Relaxed crystal structures

Y2Se3 (C2/m), relaxed in r2SCAN+rVV10:
{"group": "C2/m", "cell": {"a": 7.068, "b": 12.231, "c": 6.989, "beta": 109.52}, "sites": [["Y", "2b", 0, 0.5, 0], ["Y", "2c", 0, 0, 0.5], ["Y", "4h", 0, 0.6683, 0.5], ["Se", "4i", 0.2582, 0, 0.2533], ["Se", "8j", 0.2492, 0.3363, 0.2545]]}

Y2Se3 (Immm), relaxed in r2SCAN+rVV10:
{"group": "Immm", "cell": {"a": 4.066, "b": 12.579, "c": 5.653}, "sites": [["Y", "4g", 0, 0.34, 0], ["Se", "2c", 0.5, 0.5, 0], ["Se", "4h", 0, 0.3178, 0.5]]}

Y2Se3 (P-3m1), relaxed in r2SCAN+rVV10:
{"group": "P-3m1", "cell": {"a": 4.14, "c": 9.623}, "sites": [["Y", "2d", "1/3", "2/3", 0.1937], ["Se", "1a", 0, 0, 0], ["Se", "2d", "1/3", "2/3", 0.6664]]}

Y2Se3 (C2/c), relaxed in r2SCAN+rVV10:
{"group": "C2/c", "cell": {"a": 7.133, "b": 12.081, "c": 7.021, "beta": 109.58}, "sites": [["Y", "4e", 0, 0.4135, 0.25], ["Y", "4e", 0, 0.7571, 0.25], ["Se", "4d", 0.25, 0.25, 0.5], ["Se", "8f", 0.2351, 0.5868, 0.4979]]}

Y2ZnSe4 (Cmcm), relaxed in r2SCAN+rVV10:
{"group": "Cmcm", "cell": {"a": 4.045, "b": 13.451, "c": 14.485}, "sites": [["Y", "8f", 0, 0.3654, 0.062], ["Zn", "4c", 0, 0.837, 0.25], ["Se", "8f", 0, 0.7294, 0.1144], ["Se", "4c", 0, 0.4429, 0.25], ["Se", "4a", 0, 0, 0]]}

Y2Se3 (Immm), relaxed in r2SCAN:
{"group": "Immm", "cell": {"a": 4.08, "b": 12.717, "c": 5.662}, "sites": [["Y", "4g", 0, 0.3409, 0], ["Se", "2c", 0.5, 0.5, 0], ["Se", "4h", 0, 0.3149, 0.5]]}
